Relaxed structures from a DFT study of Zn substituting for Al at the Σ3 (112)[1-10] symmetric tilt grain boundary in CsCl-type RuAl

They can include metastable forms and reference structures, such as a clean host or a free molecule. Learned potentials proposed many of the starting structures, and made any amorphous part.

A periodic cell (Al63Ru64Zn), relaxed in r2SCAN:
128
Lattice="11.9321 0 0 0 11.9321 0 0 0 11.9321" pbc="T T T"
Ru 0.001 2.978 0.002
Ru 2.984 2.978 0.002
Ru 5.968 2.98 0
Ru 8.949 2.98 0
Ru 2.986 5.963 0
Ru 5.967 5.962 0.002
Ru 8.95 5.962 0.002
Ru 11.931 5.962 0
Ru -0.001 8.943 0
Ru 2.985 8.943 0
Ru 5.968 8.944 0.002
Ru 8.949 8.944 0.003
Ru 0.001 11.928 0.001
Ru 2.984 11.928 0.002
Ru 5.968 11.925 -0.001
Ru 8.949 11.926 0
Zn 1.491 1.486 1.494
Al 4.483 1.487 1.493
Al 7.458 1.486 1.494
Al 10.434 1.486 1.494
Al 1.492 4.477 1.494
Al 4.476 4.471 1.493
Al 7.459 4.47 1.494
Al 10.441 4.47 1.494
Al 1.492 7.452 1.494
Al 4.475 7.453 1.493
Al 7.459 7.452 1.494
Al 10.442 7.453 1.494
Al 1.492 10.43 1.494
Al 4.476 10.435 1.493
Al 7.458 10.437 1.493
Al 10.441 10.435 1.493
Ru 0.001 2.978 2.985
Ru 2.983 2.978 2.985
Ru 5.968 2.98 2.987
Ru 8.948 2.98 2.987
Ru 2.986 5.963 2.987
Ru 5.967 5.962 2.985
Ru 8.95 5.962 2.985
Ru 11.931 5.963 2.987
Ru 2.985 8.943 2.986
Ru 5.967 8.944 2.984
Ru 8.949 8.944 2.984
Ru 11.931 8.943 2.986
Ru 0 11.928 2.985
Ru 2.984 11.928 2.985
Ru 5.968 11.926 2.987
Ru 8.948 11.925 2.987
Al 1.492 1.487 4.483
Al 4.476 1.487 4.477
Al 7.458 1.487 4.476
Al 10.441 1.487 4.477
Al 1.493 4.471 4.476
Al 4.475 4.47 4.476
Al 7.458 4.471 4.477
Al 10.441 4.47 4.476
Al 1.492 7.453 4.475
Al 4.476 7.453 4.477
Al 7.459 7.453 4.476
Al 10.44 7.454 4.477
Al 1.493 10.435 4.477
Al 4.475 10.435 4.476
Al 7.458 10.435 4.477
Al 10.441 10.435 4.477
Ru -0.001 2.98 5.969
Ru 2.986 2.98 5.97
Ru 5.967 2.978 5.968
Ru 8.949 2.978 5.968
Ru 0.001 5.962 5.968
Ru 2.984 5.962 5.968
Ru 5.967 5.961 5.968
Ru 8.95 5.961 5.968
Ru 0.001 8.944 5.968
Ru 2.983 8.944 5.968
Ru 5.967 8.944 5.968
Ru 8.95 8.944 5.968
Ru 2.986 11.926 5.969
Ru 5.967 11.928 5.968
Ru 8.949 11.928 5.968
Ru 11.931 11.926 5.969
Al 1.492 1.486 7.46
Al 4.475 1.487 7.46
Al 7.458 1.487 7.46
Al 10.442 1.487 7.459
Al 1.492 4.47 7.46
Al 4.476 4.471 7.46
Al 7.459 4.471 7.46
Al 10.44 4.471 7.459
Al 1.492 7.452 7.46
Al 4.476 7.453 7.46
Al 7.458 7.452 7.46
Al 10.441 7.453 7.459
Al 1.493 10.437 7.46
Al 4.476 10.435 7.46
Al 7.458 10.436 7.46
Al 10.44 10.435 7.459
Ru 2.985 2.98 8.95
Ru 11.931 2.98 8.95
Ru 2.986 11.926 8.95
Ru 11.93 11.925 8.95
Ru 5.967 2.978 8.951
Ru 8.95 2.978 8.951
Ru 0.001 5.961 8.951
Ru 2.984 5.962 8.951
Ru 5.967 5.961 8.951
Ru 8.95 5.961 8.951
Ru 0.001 8.944 8.951
Ru 2.983 8.944 8.951
Ru 5.967 8.944 8.951
Ru 8.95 8.944 8.951
Ru 5.967 11.928 8.951
Ru 8.95 11.928 8.95
Al 1.493 1.487 10.436
Al 4.476 1.488 10.442
Al 7.459 1.487 10.443
Al 10.441 1.487 10.442
Al 1.493 4.471 10.443
Al 4.475 4.47 10.443
Al 7.459 4.471 10.442
Al 10.441 4.47 10.443
Al 1.492 7.453 10.443
Al 4.476 7.454 10.442
Al 7.459 7.453 10.442
Al 10.44 7.453 10.442
Al 1.493 10.435 10.442
Al 4.475 10.435 10.443
Al 7.458 10.435 10.441
Al 10.441 10.435 10.443

A periodic cell (Al87Ru88Zn), relaxed in r2SCAN with the first 24 atoms held:
176
Lattice="8.4373 5.1668 0 -8.4373 5.1668 0 0 0 27.0687" pbc="T T T"
Al 1.055 0.953 0
Ru -3.164 3.517 0
Ru 1.055 3.517 0
Ru 5.273 3.517 0
Al -3.164 6.119 0
Al 1.055 6.119 0
Al 5.273 6.119 0
Ru 1.055 8.684 0
Ru -5.273 5.135 1.256
Ru -1.054 5.135 1.256
Ru 3.164 5.135 1.256
Ru 7.382 5.135 1.256
Al -1.054 2.572 1.362
Al 3.164 2.572 1.362
Al -1.055 7.739 1.362
Al 3.164 7.739 1.362
Al -1.054 2.572 25.707
Al 3.164 2.572 25.707
Al -1.055 7.739 25.707
Al 3.164 7.739 25.707
Ru -5.273 5.135 25.813
Ru -1.054 5.135 25.813
Ru 3.164 5.135 25.813
Ru 7.382 5.135 25.813
Ru 1.053 1.679 2.456
Al -3.165 4.268 2.519
Al 1.053 4.267 2.517
Al 5.272 4.267 2.517
Ru -3.165 6.845 2.456
Ru 1.053 6.845 2.456
Ru 5.272 6.846 2.456
Al 1.053 9.434 2.517
Al -1.056 0.875 3.746
Ru -5.274 3.452 3.738
Ru -1.056 3.452 3.738
Ru 3.163 3.452 3.738
Al -5.274 6.042 3.746
Al -1.057 6.042 3.746
Al 3.163 6.042 3.746
Ru -1.056 8.619 3.738
Al -3.165 2.569 4.922
Al 1.053 2.57 4.921
Ru -7.383 5.161 4.931
Ru -3.165 5.161 4.934
Ru 1.054 5.161 4.931
Ru 5.273 5.159 4.933
Al -3.165 7.736 4.921
Al 1.053 7.737 4.921
Ru -1.056 1.737 6.17
Al -5.274 4.322 6.17
Al -1.055 4.323 6.17
Al 3.164 4.322 6.171
Ru -5.273 6.904 6.17
Ru -1.057 6.905 6.17
Ru 3.162 6.904 6.17
Al -1.055 9.489 6.17
Al 1.054 0.848 7.363
Ru -3.164 3.433 7.365
Ru 1.054 3.433 7.365
Ru 5.273 3.431 7.366
Al -3.164 6.018 7.377
Al 1.053 6.015 7.363
Al 5.272 6.015 7.365
Ru 1.055 8.6 7.365
Al -1.055 2.602 8.613
Al 3.167 2.601 8.615
Ru -5.274 5.177 8.602
Ru -1.055 5.177 8.602
Ru 3.162 5.178 8.603
Ru 7.383 5.178 8.603
Al -1.057 7.767 8.615
Al 3.165 7.769 8.613
Ru 1.053 1.719 9.794
Al -3.163 4.297 9.786
Al 1.055 4.295 9.787
Al 5.274 4.295 9.788
Ru -3.164 6.888 9.814
Ru 1.057 6.886 9.794
Ru 5.273 6.887 9.798
Al 1.055 9.461 9.786
Al -1.055 0.905 11.015
Al -5.278 6.071 11.017
Al -1.051 6.071 11.017
Al 3.163 6.072 11.016
Ru -5.272 3.491 11.078
Ru -1.056 3.491 11.078
Ru 3.164 3.495 11.077
Ru -1.055 8.662 11.077
Al -3.165 2.601 12.176
Al 1.052 2.596 12.169
Al 1.055 7.763 12.169
Ru -7.39 5.197 12.27
Ru -3.167 5.2 12.273
Ru 1.057 5.197 12.271
Ru 5.271 5.209 12.27
Zn -3.165 7.777 12.256
Ru -1.058 1.652 13.534
Al -5.281 4.215 13.533
Al -1.055 4.215 13.533
Al 3.157 4.216 13.535
Ru -5.295 6.808 13.536
Ru -1.039 6.808 13.536
Ru 3.16 6.819 13.534
Al -1.056 9.382 13.535
Ru -7.388 5.207 14.787
Ru -3.168 5.198 14.789
Ru 1.051 5.207 14.787
Ru 5.269 5.206 14.784
Al -3.164 2.598 14.896
Al 1.056 2.602 14.894
Al -3.164 7.765 14.884
Al 1.053 7.769 14.894
Ru -5.271 3.492 15.987
Ru -1.056 3.492 15.987
Ru 3.167 3.491 15.988
Al -5.276 6.07 16.049
Al -1.057 6.07 16.049
Al 3.161 6.069 16.05
Ru -1.057 8.658 15.988
Al -1.057 0.902 16.05
Ru 1.053 1.72 17.27
Al -3.162 4.296 17.28
Al 1.056 4.296 17.274
Al 5.275 4.297 17.277
Ru -3.166 6.886 17.266
Ru 1.053 6.886 17.27
Ru 5.271 6.885 17.27
Al 1.056 9.463 17.275
Al -1.057 2.601 18.453
Al 3.163 2.6 18.454
Ru -5.273 5.177 18.463
Ru -1.054 5.177 18.463
Ru 3.164 5.176 18.463
Ru 7.384 5.176 18.463
Al -1.057 7.768 18.454
Al 3.162 7.768 18.453
Al 1.056 0.848 19.703
Ru -3.166 3.432 19.702
Ru 1.053 3.433 19.7
Ru 5.271 3.432 19.7
Al -3.164 6.014 19.702
Al 1.055 6.015 19.704
Al 5.274 6.014 19.703
Ru 1.053 8.6 19.7
Ru -1.055 1.738 20.899
Al -5.276 4.323 20.897
Al -1.057 4.323 20.897
Al 3.162 4.323 20.897
Ru -5.273 6.905 20.899
Ru -1.055 6.905 20.899
Ru 3.164 6.905 20.899
Al -1.057 9.489 20.897
Al -3.164 2.569 22.148
Al 1.054 2.57 22.146
Ru -7.385 5.16 22.137
Ru -3.166 5.16 22.137
Ru 1.053 5.16 22.137
Ru 5.271 5.16 22.137
Al -3.164 7.736 22.147
Al 1.055 7.736 22.146
Al -1.058 0.874 23.323
Ru -5.274 3.452 23.331
Ru -1.055 3.452 23.331
Ru 3.163 3.451 23.331
Al -5.276 6.041 23.323
Al -1.058 6.041 23.323
Al 3.161 6.041 23.323
Ru -1.055 8.618 23.331
Ru 1.053 1.677 24.613
Al -3.164 4.267 24.551
Al 1.054 4.266 24.551
Al 5.273 4.266 24.551
Ru -3.166 6.844 24.613
Ru 1.053 6.844 24.613
Ru 5.271 6.844 24.614
Al 1.054 9.433 24.551

A periodic cell (Al87Ru88Zn), relaxed in r2SCAN with the first 24 atoms held:
176
Lattice="8.4373 5.1668 0 -8.4373 5.1668 0 0 0 27.0687" pbc="T T T"
Al 1.055 0.953 0
Ru -3.164 3.517 0
Ru 1.055 3.517 0
Ru 5.273 3.517 0
Al -3.164 6.119 0
Al 1.055 6.119 0
Al 5.273 6.119 0
Ru 1.055 8.684 0
Ru -5.273 5.135 1.256
Ru -1.054 5.135 1.256
Ru 3.164 5.135 1.256
Ru 7.382 5.135 1.256
Al -1.054 2.572 1.362
Al 3.164 2.572 1.362
Al -1.055 7.739 1.362
Al 3.164 7.739 1.362
Al -1.054 2.572 25.707
Al 3.164 2.572 25.707
Al -1.055 7.739 25.707
Al 3.164 7.739 25.707
Ru -5.273 5.135 25.813
Ru -1.054 5.135 25.813
Ru 3.164 5.135 25.813
Ru 7.382 5.135 25.813
Ru 1.053 1.679 2.455
Al -3.165 4.268 2.517
Al 1.053 4.268 2.517
Al 5.272 4.268 2.517
Ru -3.165 6.846 2.456
Ru 1.054 6.846 2.456
Ru 5.273 6.846 2.455
Al 1.053 9.434 2.517
Al -1.056 0.875 3.747
Ru -5.275 3.454 3.737
Ru -1.056 3.453 3.738
Ru 3.163 3.454 3.738
Al -5.275 6.043 3.745
Al -1.056 6.042 3.745
Al 3.163 6.043 3.745
Ru -1.056 8.618 3.739
Al -3.165 2.571 4.919
Al 1.053 2.571 4.919
Ru -7.383 5.161 4.932
Ru -3.164 5.162 4.93
Ru 1.054 5.162 4.931
Ru 5.272 5.161 4.932
Al -3.165 7.738 4.921
Al 1.053 7.738 4.921
Ru -1.056 1.741 6.171
Al -5.273 4.326 6.169
Al -1.055 4.327 6.173
Al 3.163 4.326 6.17
Ru -5.276 6.909 6.168
Ru -1.056 6.905 6.169
Ru 3.164 6.909 6.168
Al -1.055 9.492 6.17
Al 1.054 0.852 7.362
Ru -3.163 3.436 7.362
Ru 1.055 3.436 7.362
Ru 5.27 3.437 7.365
Al -3.166 6.019 7.362
Al 1.055 6.018 7.362
Al 5.272 6.019 7.362
Ru 1.058 8.604 7.365
Al -1.054 2.611 8.615
Al 3.165 2.604 8.614
Ru -5.276 5.182 8.601
Ru -1.055 5.189 8.61
Ru 3.165 5.182 8.602
Ru 7.382 5.186 8.603
Al -1.054 7.779 8.61
Al 3.163 7.771 8.614
Ru 1.054 1.72 9.795
Al -3.166 4.295 9.786
Al 1.057 4.295 9.785
Al 5.272 4.299 9.787
Ru -3.162 6.886 9.793
Ru 1.053 6.887 9.794
Ru 5.274 6.887 9.795
Al 1.057 9.465 9.787
Al -1.055 0.913 11.018
Al -5.275 6.075 11.015
Zn -1.055 6.075 11.043
Al 3.165 6.075 11.015
Ru -5.273 3.495 11.077
Ru -1.055 3.497 11.084
Ru 3.163 3.495 11.077
Ru -1.055 8.676 11.074
Al -3.165 2.601 12.173
Al 1.054 2.601 12.173
Al -3.164 7.771 12.17
Al 1.052 7.77 12.17
Ru -7.387 5.208 12.274
Ru -3.176 5.201 12.282
Ru 1.062 5.202 12.283
Ru 5.272 5.208 12.274
Ru -1.058 1.652 13.534
Al -5.288 4.214 13.531
Al -1.059 4.219 13.542
Al 3.171 4.214 13.531
Ru -5.279 6.818 13.534
Ru -1.058 6.826 13.532
Ru 3.163 6.818 13.534
Al -1.059 9.388 13.535
Ru -7.387 5.198 14.793
Ru -3.177 5.196 14.785
Ru 1.06 5.196 14.785
Ru 5.269 5.198 14.793
Al -3.164 2.593 14.896
Al 1.054 2.593 14.896
Al -3.162 7.76 14.894
Al 1.052 7.76 14.894
Al -1.057 0.899 16.05
Ru -5.273 3.491 15.988
Ru -1.054 3.49 15.99
Ru 3.164 3.491 15.988
Al -1.057 6.066 16.043
Ru -1.054 8.653 15.99
Al -5.278 6.07 16.052
Al 3.164 6.07 16.052
Ru 1.052 1.716 17.272
Al -3.163 4.293 17.279
Al 1.056 4.293 17.279
Al 5.276 4.292 17.28
Ru -3.165 6.881 17.269
Ru 1.052 6.881 17.269
Ru 5.273 6.883 17.272
Al 1.056 9.459 17.28
Al -1.057 2.599 18.456
Al 3.163 2.598 18.454
Ru -5.273 5.174 18.465
Ru -1.054 5.175 18.463
Ru 3.165 5.174 18.465
Ru 7.383 5.175 18.465
Al -1.057 7.765 18.454
Al 3.161 7.765 18.453
Al 1.055 0.845 19.705
Ru -3.166 3.43 19.702
Ru 1.053 3.43 19.702
Ru 5.272 3.43 19.702
Al -3.164 6.012 19.703
Al 1.055 6.012 19.703
Al 5.274 6.012 19.704
Ru 1.052 8.596 19.702
Ru -1.055 1.737 20.9
Al -5.276 4.321 20.898
Al -1.057 4.321 20.897
Al 3.162 4.321 20.898
Ru -5.273 6.903 20.9
Ru -1.054 6.903 20.9
Ru 3.164 6.903 20.899
Al -1.057 9.488 20.898
Al -3.164 2.568 22.148
Al 1.054 2.568 22.148
Ru -7.385 5.159 22.138
Ru -3.166 5.159 22.137
Ru 1.052 5.159 22.137
Ru 5.271 5.159 22.138
Al -3.164 7.735 22.148
Al 1.055 7.734 22.148
Al -1.058 0.873 23.323
Ru -5.274 3.451 23.331
Ru -1.055 3.451 23.331
Ru 3.163 3.451 23.331
Al -5.276 6.04 23.323
Al -1.058 6.04 23.323
Al 3.161 6.04 23.323
Ru -1.055 8.617 23.331
Ru 1.053 1.677 24.613
Al -3.164 4.266 24.552
Al 1.054 4.266 24.552
Al 5.273 4.266 24.552
Ru -3.166 6.843 24.613
Ru 1.053 6.844 24.614
Ru 5.271 6.844 24.614
Al 1.054 9.432 24.552

A periodic cell (Al87Ru88Zn), relaxed in r2SCAN with the first 24 atoms held:
176
Lattice="8.4373 5.1668 0 -8.4373 5.1668 0 0 0 27.0687" pbc="T T T"
Al 1.055 0.953 0
Ru -3.164 3.517 0
Ru 1.055 3.517 0
Ru 5.273 3.517 0
Al -3.164 6.119 0
Al 1.055 6.119 0
Al 5.273 6.119 0
Ru 1.055 8.684 0
Ru -5.273 5.135 1.256
Ru -1.054 5.135 1.256
Ru 3.164 5.135 1.256
Ru 7.382 5.135 1.256
Al -1.054 2.572 1.362
Al 3.164 2.572 1.362
Al -1.055 7.739 1.362
Al 3.164 7.739 1.362
Al -1.054 2.572 25.707
Al 3.164 2.572 25.707
Al -1.055 7.739 25.707
Al 3.164 7.739 25.707
Ru -5.273 5.135 25.813
Ru -1.054 5.135 25.813
Ru 3.164 5.135 25.813
Ru 7.382 5.135 25.813
Ru 1.054 1.678 2.456
Al -3.165 4.267 2.516
Al 1.053 4.267 2.516
Al 5.272 4.267 2.517
Ru -3.165 6.845 2.455
Ru 1.054 6.845 2.455
Ru 5.272 6.846 2.456
Al 1.053 9.434 2.516
Al -1.056 0.874 3.744
Ru -5.275 3.452 3.738
Ru -1.056 3.453 3.738
Ru 3.162 3.453 3.738
Al -5.274 6.041 3.745
Al -1.056 6.042 3.745
Al 3.162 6.042 3.745
Ru -1.056 8.619 3.736
Al -3.166 2.57 4.921
Al 1.053 2.57 4.921
Ru -7.383 5.161 4.931
Ru -3.164 5.16 4.93
Ru 1.054 5.16 4.93
Ru 5.272 5.161 4.93
Al -3.165 7.736 4.919
Al 1.053 7.736 4.919
Ru -1.056 1.737 6.168
Al -5.272 4.323 6.169
Al -1.055 4.322 6.17
Al 3.162 4.323 6.169
Ru -5.274 6.905 6.168
Ru -1.056 6.904 6.168
Ru 3.162 6.905 6.168
Al -1.055 9.489 6.167
Al 1.054 0.848 7.363
Ru -3.164 3.432 7.366
Ru 1.055 3.432 7.366
Ru 5.273 3.432 7.361
Al -3.164 6.014 7.362
Al 1.053 6.014 7.362
Al 5.272 6.015 7.364
Ru 1.056 8.599 7.362
Al -1.054 2.599 8.613
Al 3.165 2.602 8.612
Ru -5.273 5.178 8.604
Ru -1.055 5.174 8.603
Ru 3.162 5.178 8.603
Ru 7.382 5.176 8.597
Al -1.054 7.767 8.609
Al 3.163 7.769 8.613
Ru 1.059 1.718 9.797
Al -3.165 4.296 9.788
Al 1.056 4.295 9.788
Al 5.271 4.297 9.782
Ru -3.163 6.885 9.793
Ru 1.054 6.885 9.793
Ru 5.269 6.885 9.797
Al 1.057 9.463 9.783
Al -1.055 0.912 11.005
Al -5.272 6.067 11.019
Al -1.055 6.073 11.013
Al 3.162 6.067 11.019
Ru -5.277 3.491 11.079
Ru -1.055 3.492 11.076
Ru 3.168 3.491 11.079
Ru -1.055 8.668 11.055
Al -3.166 2.602 12.17
Al 1.055 2.603 12.169
Al -3.159 7.764 12.168
Al 1.047 7.765 12.168
Ru -7.392 5.206 12.292
Ru -3.164 5.2 12.274
Ru 1.05 5.199 12.274
Ru 5.278 5.205 12.293
Ru -1.058 1.631 13.534
Al -5.269 4.219 13.533
Al -1.059 4.201 13.533
Al 3.151 4.219 13.533
Ru -5.279 6.822 13.534
Ru -1.058 6.786 13.534
Ru 3.163 6.823 13.534
Zn -1.057 9.344 13.533
Ru -7.395 5.21 14.775
Ru -3.166 5.203 14.793
Ru 1.048 5.203 14.793
Ru 5.276 5.21 14.774
Al -3.165 2.606 14.897
Al 1.055 2.607 14.897
Al -3.158 7.768 14.898
Al 1.048 7.768 14.898
Ru -5.277 3.494 15.987
Ru -1.054 3.496 15.99
Ru 3.168 3.494 15.987
Al -5.275 6.07 16.05
Al 3.16 6.07 16.05
Ru -1.054 8.672 16.011
Al -1.058 0.915 16.063
Al -1.057 6.077 16.055
Ru 1.057 1.722 17.27
Al -3.164 4.299 17.279
Al 1.057 4.299 17.279
Al 5.273 4.3 17.285
Ru -3.165 6.889 17.274
Ru 1.052 6.889 17.274
Ru 5.268 6.889 17.27
Al 1.058 9.467 17.285
Al -1.056 2.602 18.455
Al 3.163 2.605 18.455
Ru -5.272 5.181 18.464
Ru -1.054 5.178 18.465
Ru 3.163 5.181 18.465
Ru 7.383 5.179 18.471
Al -1.057 7.77 18.459
Al 3.161 7.772 18.455
Al 1.056 0.85 19.705
Ru -3.166 3.433 19.702
Ru 1.053 3.433 19.701
Ru 5.27 3.434 19.706
Al -3.162 6.015 19.706
Al 1.054 6.015 19.706
Al 5.274 6.017 19.704
Ru 1.054 8.601 19.706
Ru -1.055 1.739 20.901
Al -5.274 4.325 20.899
Al -1.057 4.323 20.898
Al 3.16 4.324 20.899
Ru -5.273 6.907 20.9
Ru -1.054 6.906 20.901
Ru 3.164 6.906 20.9
Al -1.057 9.49 20.901
Al -3.164 2.571 22.148
Al 1.055 2.57 22.148
Ru -7.384 5.161 22.138
Ru -3.165 5.161 22.138
Ru 1.052 5.16 22.138
Ru 5.271 5.161 22.138
Al -3.164 7.737 22.15
Al 1.055 7.736 22.149
Al -1.058 0.875 23.324
Ru -5.274 3.452 23.332
Ru -1.055 3.452 23.331
Ru 3.164 3.452 23.332
Al -5.276 6.041 23.323
Al -1.058 6.042 23.323
Al 3.161 6.042 23.323
Ru -1.055 8.619 23.333
Ru 1.053 1.678 24.613
Al -3.164 4.267 24.552
Al 1.054 4.267 24.552
Al 5.273 4.267 24.552
Ru -3.166 6.845 24.615
Ru 1.053 6.845 24.614
Ru 5.272 6.845 24.614
Al 1.054 9.434 24.552

A slab (Al87Ru88Zn, net moment 10.8 μB), relaxed in r2SCAN with the first 24 atoms held:
176
Lattice="8.4373 5.1668 0 -8.4373 5.1668 0 0 0 38.54" pbc="T T F"
Al -1.054 2.571 17.3
Al 3.165 2.571 17.3
Al -1.054 7.738 17.3
Al 3.165 7.738 17.3
Ru -5.272 5.135 17.399
Ru -1.054 5.135 17.399
Ru 3.165 5.136 17.399
Ru 7.383 5.135 17.399
Al 1.055 0.956 18.665
Ru -3.163 3.521 18.657
Ru 1.055 3.522 18.657
Ru 5.274 3.521 18.657
Al -3.163 6.123 18.665
Al 1.055 6.123 18.665
Al 5.274 6.123 18.665
Ru 1.055 8.688 18.657
Ru -5.272 5.139 19.915
Ru -1.054 5.139 19.915
Ru 3.165 5.139 19.915
Ru 7.383 5.139 19.915
Al -1.054 2.576 20.02
Al 3.165 2.576 20.02
Al -1.054 7.743 20.02
Al 3.165 7.743 20.02
Zn -3.166 2.483 6.333
Al 1.082 2.506 6.497
Ru -7.347 5.099 6.513
Ru 1.026 5.1 6.511
Al -3.165 7.605 6.499
Al 1.026 7.672 6.497
Ru -3.162 5.051 6.578
Ru 5.275 5.075 6.654
Ru -5.263 3.578 7.499
Ru -1.068 3.577 7.5
Ru 3.191 3.562 7.522
Ru -1.083 8.73 7.522
Al -0.968 0.97 7.636
Al 3.081 6.137 7.637
Al -5.284 6.136 7.661
Al -1.039 6.134 7.66
Ru 5.275 6.818 8.761
Ru 1.069 1.756 8.873
Al -3.163 4.264 8.935
Al 1.053 4.321 8.889
Ru -3.162 6.858 8.867
Ru 1.043 6.923 8.873
Al 1.057 9.487 8.889
Al 5.275 4.226 8.984
Al -1.067 2.615 10.007
Al 3.174 2.62 10.035
Al -1.061 7.787 10.035
Al 3.18 7.781 10.008
Ru -5.275 5.186 10.063
Ru -1.051 5.186 10.063
Ru 3.164 5.193 10.057
Ru 7.385 5.195 10.057
Al 1.056 0.856 11.297
Ru -3.163 3.415 11.285
Ru 1.051 3.438 11.279
Ru 5.274 3.423 11.322
Al -3.163 6.007 11.303
Al 1.058 6.023 11.297
Al 5.274 6.018 11.274
Ru 1.059 8.605 11.279
Ru -1.056 1.73 12.473
Al -5.273 4.314 12.49
Al -1.054 4.314 12.49
Al 3.155 4.319 12.49
Ru -5.271 6.895 12.482
Ru -1.054 6.895 12.481
Ru 3.168 6.897 12.473
Al -1.045 9.485 12.489
Al -3.162 2.562 13.737
Al 1.054 2.568 13.73
Ru -7.382 5.159 13.73
Ru -3.164 5.151 13.728
Ru 1.053 5.159 13.73
Ru 5.273 5.155 13.722
Al 1.058 7.735 13.73
Al -3.163 7.725 13.752
Al -1.057 0.875 14.906
Ru -5.273 3.449 14.921
Ru -1.053 3.449 14.921
Ru 3.163 3.451 14.921
Al -5.273 6.041 14.91
Al -1.058 6.041 14.91
Al 3.164 6.042 14.906
Ru -1.052 8.618 14.921
Al -3.164 4.266 16.141
Al 1.054 4.267 16.142
Al 5.273 4.268 16.138
Al 1.055 9.434 16.142
Ru 1.053 1.681 16.204
Ru -3.165 6.846 16.208
Ru 1.054 6.847 16.204
Ru 5.272 6.846 16.205
Ru 1.054 1.69 21.119
Ru -3.165 6.856 21.119
Ru 1.054 6.856 21.119
Ru 5.272 6.856 21.119
Al -3.164 4.277 21.177
Al 1.054 4.277 21.177
Al 5.273 4.277 21.177
Al 1.054 9.444 21.177
Al -1.056 0.877 22.4
Ru -5.273 3.458 22.395
Ru -1.055 3.457 22.395
Ru 3.164 3.457 22.395
Al -5.275 6.044 22.4
Al -1.056 6.044 22.4
Al 3.162 6.044 22.4
Ru -1.055 8.624 22.395
Al -3.164 2.584 23.592
Al 1.055 2.584 23.592
Ru -7.383 5.172 23.595
Ru -3.164 5.172 23.595
Ru 1.054 5.172 23.595
Ru 5.273 5.172 23.595
Al -3.164 7.751 23.592
Al 1.055 7.751 23.592
Ru -1.054 1.735 24.824
Al -5.273 4.318 24.824
Al -1.054 4.318 24.824
Al 3.164 4.318 24.824
Ru -5.272 6.902 24.824
Ru -1.054 6.902 24.824
Ru 3.165 6.902 24.824
Al -1.054 9.485 24.824
Al 1.056 0.861 26.032
Ru -3.163 3.444 26.049
Ru 1.056 3.444 26.049
Ru 5.274 3.444 26.049
Al -3.163 6.028 26.032
Al 1.056 6.028 26.032
Al 5.275 6.028 26.032
Ru 1.056 8.61 26.049
Al -1.053 2.589 27.25
Al 3.165 2.589 27.25
Ru -5.272 5.167 27.255
Ru -1.053 5.167 27.255
Ru 3.165 5.167 27.255
Ru 7.384 5.167 27.255
Al -1.053 7.756 27.25
Al 3.165 7.756 27.25
Ru 1.056 1.743 28.466
Al -3.162 4.339 28.51
Al 1.057 4.338 28.51
Al 5.275 4.339 28.51
Ru -3.163 6.909 28.466
Ru 1.056 6.909 28.466
Ru 5.274 6.909 28.466
Al 1.057 9.505 28.51
Al -1.054 0.86 29.638
Al -5.272 6.026 29.638
Al -1.054 6.026 29.638
Al 3.165 6.027 29.638
Ru -5.272 3.454 29.677
Ru -1.053 3.454 29.677
Ru 3.165 3.454 29.677
Ru -1.053 8.62 29.677
Al -3.162 2.676 30.885
Al 1.056 2.675 30.885
Al -3.162 7.842 30.885
Al 1.057 7.842 30.885
Ru -7.383 5.277 31.016
Ru -3.164 5.277 31.016
Ru 1.054 5.277 31.016
Ru 5.273 5.277 31.016
Ru -1.053 1.644 32.009
Al -5.274 4.206 32.041
Al -1.056 4.206 32.041
Al 3.163 4.206 32.041
Ru -5.272 6.811 32.009
Ru -1.053 6.811 32.009
Ru 3.166 6.811 32.009
Al -1.056 9.372 32.041
